Relaxed surfaces of ScTa2CrO8 (Imm2)

Miller indices refer to the conventional cell with roughly a = 6.7 Å, b = 6.7 Å, c = 6.2 Å. A slab's termination, or an adsorbate's site, needn't be the most stable one. Unless it was free, the lattice is the bulk crystal's, which may come from another functional.

A (010) slab with H added as an adsorbate (6 Cr, 1 H, 48 O, 6 Sc and 12 Ta atoms, net moment 0.1 μB), relaxed in RPBE with the first 48 atoms held:
73
Lattice="6.7422 0 0 0 12.4581 0 0 0 24.3439" pbc="T T F"
O 0 0.018 6.137
O 0 6.247 6.137
O 0 3.138 6.365
O 0 9.367 6.365
Ta 0 4.804 7.268
O 2.109 4.78 7.327
O 4.633 4.78 7.327
Ta 0 11.033 7.268
O 2.109 11.009 7.327
O 4.633 11.009 7.327
O 2.086 1.448 7.391
O 4.656 1.448 7.391
O 2.086 7.677 7.391
O 4.656 7.677 7.391
Cr 0 1.552 7.49
Sc 3.371 3.109 7.523
Cr 0 7.781 7.49
Sc 3.371 9.338 7.523
Ta 3.371 0.037 7.753
Ta 3.371 6.266 7.753
O 0 6.118 8.793
O 0 12.347 8.793
O 0 2.992 8.947
O 0 9.221 8.947
O 3.371 0.005 9.642
O 3.371 3.127 9.583
O 3.371 6.234 9.642
O 3.371 9.356 9.583
Sc 0 0.005 10.924
O 1.412 1.586 10.925
O 5.33 1.586 10.925
Ta 3.371 1.74 10.922
Ta 0 3.2 10.922
O 1.378 4.575 10.92
O 5.364 4.575 10.92
Cr 3.371 4.652 10.921
Sc 0 6.234 10.924
O 1.412 7.815 10.925
O 5.33 7.815 10.925
Ta 3.371 7.969 10.922
Ta 0 9.429 10.922
O 1.378 10.804 10.92
O 5.364 10.804 10.92
Cr 3.371 10.881 10.921
O 3.371 0.003 12.2
O 3.371 6.232 12.2
O 3.371 3.127 12.26
O 3.371 9.357 12.26
O 0 3.079 13.015
O 6.741 9.278 12.975
O 0.002 6.131 13.071
O 0.001 12.358 13.07
Ta 3.371 0.006 14.08
Ta 3.371 6.25 14.085
Cr 0 1.444 14.335
Sc 3.372 3.068 14.271
Sc 3.37 9.316 14.29
Cr 0 7.8 14.388
O 2.087 1.423 14.47
O 4.656 1.422 14.469
O 2.092 4.745 14.527
O 4.651 4.745 14.525
Ta 0.001 4.824 14.47
O 2.083 7.65 14.462
O 4.658 7.65 14.463
O 2.102 10.978 14.519
O 4.639 10.978 14.518
Ta 6.741 10.954 14.571
O 6.738 3.068 15.625
O 0.002 9.341 15.56
O 6.74 6.172 15.698
O 6.741 12.43 15.692
H 0.004 2.935 16.583

A (010) slab with H added as an adsorbate (6 Cr, 1 H, 48 O, 6 Sc and 12 Ta atoms, net moment 0.2 μB), relaxed in RPBE with the first 48 atoms held:
73
Lattice="6.7422 0 0 0 12.4581 0 0 0 24.3439" pbc="T T F"
O 0 0.018 6.137
O 0 6.247 6.137
O 0 3.138 6.365
O 0 9.367 6.365
Ta 0 4.804 7.268
O 2.109 4.78 7.327
O 4.633 4.78 7.327
Ta 0 11.033 7.268
O 2.109 11.009 7.327
O 4.633 11.009 7.327
O 2.086 1.448 7.391
O 4.656 1.448 7.391
O 2.086 7.677 7.391
O 4.656 7.677 7.391
Cr 0 1.552 7.49
Sc 3.371 3.109 7.523
Cr 0 7.781 7.49
Sc 3.371 9.338 7.523
Ta 3.371 0.037 7.753
Ta 3.371 6.266 7.753
O 0 6.118 8.793
O 0 12.347 8.793
O 0 2.992 8.947
O 0 9.221 8.947
O 3.371 0.005 9.642
O 3.371 3.127 9.583
O 3.371 6.234 9.642
O 3.371 9.356 9.583
Sc 0 0.005 10.924
O 1.412 1.586 10.925
O 5.33 1.586 10.925
Ta 3.371 1.74 10.922
Ta 0 3.2 10.922
O 1.378 4.575 10.92
O 5.364 4.575 10.92
Cr 3.371 4.652 10.921
Sc 0 6.234 10.924
O 1.412 7.815 10.925
O 5.33 7.815 10.925
Ta 3.371 7.969 10.922
Ta 0 9.429 10.922
O 1.378 10.804 10.92
O 5.364 10.804 10.92
Cr 3.371 10.881 10.921
O 3.371 0.003 12.2
O 3.371 6.232 12.2
O 3.371 3.127 12.26
O 3.371 9.357 12.26
O 6.74 3.029 12.955
O 6.733 9.368 13.024
O 0.002 6.126 13.097
O 0.006 12.348 13.088
Ta 3.361 0.013 14.078
Ta 3.365 6.238 14.083
Cr 6.74 1.55 14.32
Sc 3.375 3.091 14.287
Sc 3.38 9.287 14.305
O 2.082 1.42 14.449
Cr 6.74 7.678 14.443
Ta 0.003 10.799 14.439
O 4.653 1.409 14.475
O 2.102 4.742 14.524
O 4.637 4.749 14.519
O 4.656 7.647 14.48
O 2.084 7.655 14.483
O 2.087 10.968 14.528
O 4.653 10.981 14.548
Ta 6.74 4.729 14.575
O 6.728 3.086 15.526
O 6.729 9.338 15.595
O 6.74 6.172 15.733
O 0.04 12.444 15.718
H 6.332 0.105 16.566

A (010) slab (6 Cr, 48 O, 6 Sc and 12 Ta atoms), relaxed in RPBE with the first 48 atoms held:
72
Lattice="6.7422 0 0 0 12.4581 0 0 0 24.3439" pbc="T T F"
O 0 0.018 6.137
O 0 6.247 6.137
O 0 3.138 6.365
O 0 9.367 6.365
Ta 0 4.804 7.268
O 2.109 4.78 7.327
O 4.633 4.78 7.327
Ta 0 11.033 7.268
O 2.109 11.009 7.327
O 4.633 11.009 7.327
O 2.086 1.448 7.391
O 4.656 1.448 7.391
O 2.086 7.677 7.391
O 4.656 7.677 7.391
Cr 0 1.552 7.49
Sc 3.371 3.109 7.523
Cr 0 7.781 7.49
Sc 3.371 9.338 7.523
Ta 3.371 0.037 7.753
Ta 3.371 6.266 7.753
O 0 6.118 8.793
O 0 12.347 8.793
O 0 2.992 8.947
O 0 9.221 8.947
O 3.371 0.005 9.642
O 3.371 3.127 9.583
O 3.371 6.234 9.642
O 3.371 9.356 9.583
Sc 0 0.005 10.924
O 1.412 1.586 10.925
O 5.33 1.586 10.925
Ta 3.371 1.74 10.922
Ta 0 3.2 10.922
O 1.378 4.575 10.92
O 5.364 4.575 10.92
Cr 3.371 4.652 10.921
Sc 0 6.234 10.924
O 1.412 7.815 10.925
O 5.33 7.815 10.925
Ta 3.371 7.969 10.922
Ta 0 9.429 10.922
O 1.378 10.804 10.92
O 5.364 10.804 10.92
Cr 3.371 10.881 10.921
O 3.371 0.003 12.2
O 3.371 6.232 12.2
O 3.371 3.127 12.26
O 3.371 9.357 12.26
O 0 2.999 12.901
O 0 9.228 12.901
O 0.001 6.114 13.05
O 0 12.345 13.05
Ta 3.371 0.034 14.09
Ta 3.371 6.263 14.09
Sc 3.371 3.106 14.32
Sc 3.371 9.335 14.32
Cr 0 1.547 14.354
Cr 0 7.775 14.355
O 2.086 1.444 14.451
O 4.656 1.444 14.451
O 2.11 4.775 14.516
O 4.633 4.775 14.516
O 2.086 7.673 14.451
O 4.657 7.672 14.451
O 2.109 11.005 14.516
O 4.633 11.005 14.516
Ta 0 4.795 14.573
Ta 0 11.025 14.573
O 0.001 3.132 15.482
O 0 9.362 15.482
O 0 0.011 15.702
O 6.741 6.239 15.703

A (010) slab (8 Cr, 64 O, 8 Sc and 16 Ta atoms), relaxed in r2SCAN:
96
Lattice="6.6334 0 0 0 12.3226 0 0 0 27.5174" pbc="T T F"
O 0 0.015 7.298
O 0 6.176 7.298
O 0 3.093 7.47
O 0 9.255 7.47
Ta 0 4.711 8.383
Ta 0 10.873 8.383
O 2.037 1.42 8.619
O 4.596 1.42 8.619
Cr 0 1.507 8.588
O 2.056 4.714 8.582
O 4.577 4.714 8.582
O 2.037 7.581 8.619
O 4.596 7.581 8.619
Cr 0 7.668 8.588
O 2.056 10.875 8.582
O 4.577 10.875 8.582
Sc 3.317 3.061 8.88
Sc 3.317 9.222 8.88
Ta 3.317 0.031 8.996
Ta 3.317 6.192 8.996
O 0 6.097 9.891
O 0 12.258 9.891
O 0 3.045 10.008
O 0 9.207 10.008
O 3.317 3.037 10.854
O 3.317 6.159 10.852
O 3.317 9.198 10.854
O 3.317 12.32 10.852
Sc 0 0.005 11.884
Ta 0 3.137 11.887
Sc 0 6.167 11.884
Ta 0 9.299 11.887
O 1.337 1.615 12.077
O 5.296 1.615 12.077
O 1.328 4.528 12.069
O 5.305 4.528 12.069
Cr 3.317 4.591 12.146
O 1.337 7.776 12.077
O 5.296 7.776 12.077
O 1.328 10.689 12.069
O 5.305 10.689 12.069
Cr 3.317 10.752 12.146
Ta 3.317 1.621 12.317
Ta 3.317 7.782 12.317
O 3.317 0.012 13.401
O 3.317 3.1 13.448
O 3.317 6.173 13.401
O 3.317 9.261 13.448
O 0 0.019 14.068
O 0 3.093 14.115
O 0 6.181 14.068
O 0 9.254 14.115
Ta 0 4.702 15.199
Ta 0 10.863 15.199
O 1.989 1.447 15.447
O 4.645 1.447 15.447
Cr 0 1.51 15.37
O 1.98 4.696 15.44
O 4.654 4.696 15.44
O 1.989 7.609 15.447
O 4.645 7.609 15.447
Cr 0 7.672 15.37
O 1.98 10.857 15.44
O 4.654 10.857 15.44
Ta 3.317 0.057 15.63
Sc 3.317 3.086 15.633
Ta 3.317 6.218 15.63
Sc 3.317 9.247 15.633
O 0 3.078 16.665
O 0 6.118 16.662
O 0 9.239 16.665
O 0 12.279 16.662
O 3.317 6.128 17.509
O 3.317 12.289 17.509
O 3.317 3.017 17.625
O 3.317 9.178 17.625
Ta 0 3.112 18.52
Ta 0 9.273 18.52
Sc 0 6.142 18.636
Sc 0 12.304 18.636
O 1.26 1.634 18.934
O 5.373 1.634 18.934
O 1.28 4.501 18.897
O 5.354 4.501 18.897
Cr 3.317 4.588 18.929
O 1.26 7.795 18.934
O 5.373 7.795 18.934
O 1.28 10.663 18.897
Cr 3.317 10.749 18.929
O 5.354 10.663 18.897
Ta 3.317 1.631 19.134
Ta 3.317 7.793 19.134
O 3.317 0.013 20.047
O 3.317 6.174 20.047
O 3.317 3.096 20.219
O 3.317 9.257 20.219

A (100) slab (8 Cr, 64 O, 8 Sc and 16 Ta atoms), relaxed in r2SCAN:
96
Lattice="9.0841 0 0 -0.7269 9.0555 0 0 0 27.508" pbc="T T F"
O 5.655 1.206 7.421
O 7.622 3.338 7.351
O 0.75 5.734 7.421
O 2.716 7.866 7.352
Sc 4.542 0 8.547
Ta 6.667 2.303 8.502
Sc -0.363 4.528 8.547
Ta 1.761 6.83 8.502
O 2.946 1.403 8.624
O 1.162 3.048 8.624
O 7.124 5.93 8.624
O 5.34 7.576 8.624
O 8.188 0.866 8.669
O 5.112 3.704 8.669
O 3.283 5.393 8.669
O 0.207 8.232 8.669
Cr 3.107 3.368 8.899
Cr 7.286 7.895 8.899
Ta 1.06 1.148 8.994
Ta 5.239 5.676 8.994
O 5.605 1.152 10.037
O 7.621 3.337 10.021
O 0.7 5.68 10.036
O 2.715 7.864 10.021
O 1.085 1.176 10.828
O 3.058 3.314 10.791
O 5.263 5.703 10.828
O 7.237 7.842 10.791
Ta 5.624 1.172 11.906
Cr 7.66 3.379 11.934
Ta 0.718 5.7 11.906
Cr 2.755 7.907 11.934
O 7.548 1.376 12.039
O 5.673 3.107 12.039
O 2.643 5.904 12.039
O 0.767 7.634 12.039
O 3.587 0.91 12.081
O 0.62 3.649 12.081
O 7.766 5.438 12.081
O 4.799 8.177 12.081
Sc 0.003 0.004 12.212
Sc 4.182 4.532 12.212
Ta 2.143 2.322 12.254
Ta 6.322 6.85 12.254
O 1.106 1.198 13.449
O 5.284 5.726 13.449
O 3.086 3.344 13.498
O 7.265 7.872 13.498
O 7.628 3.344 14.01
O 2.722 7.872 14.01
O 5.648 1.198 14.059
O 0.742 5.726 14.059
Sc 4.546 0.004 15.296
Ta 6.686 2.322 15.254
Sc -0.36 4.532 15.296
Ta 1.78 6.85 15.254
O 8.129 0.91 15.427
O 5.162 3.649 15.427
O 3.224 5.438 15.427
O 0.257 8.177 15.427
O 3.006 1.376 15.469
O 1.131 3.107 15.469
O 7.185 5.904 15.469
O 5.309 7.634 15.469
Ta 1.082 1.172 15.602
Cr 3.118 3.379 15.574
Ta 5.26 5.7 15.602
Cr 7.297 7.907 15.574
O 5.627 1.176 16.68
O 7.601 3.314 16.717
O 0.721 5.703 16.68
O 2.695 7.842 16.717
O 1.063 1.152 17.472
O 3.079 3.337 17.487
O 5.242 5.68 17.472
O 7.257 7.864 17.487
Ta 5.602 1.148 18.514
Ta 0.697 5.676 18.514
Cr 7.649 3.368 18.609
Cr 2.744 7.895 18.609
O 3.646 0.866 18.839
O 0.57 3.704 18.839
O 7.825 5.393 18.839
O 4.749 8.232 18.839
O 7.488 1.403 18.884
O 5.704 3.048 18.884
O 2.582 5.93 18.884
O 0.798 7.576 18.884
Sc 0 0 18.961
Ta 2.125 2.303 19.006
Sc 4.179 4.528 18.961
Ta 6.303 6.83 19.006
O 1.113 1.206 20.087
O 5.292 5.734 20.087
O 3.079 3.338 20.157
O 7.258 7.866 20.156
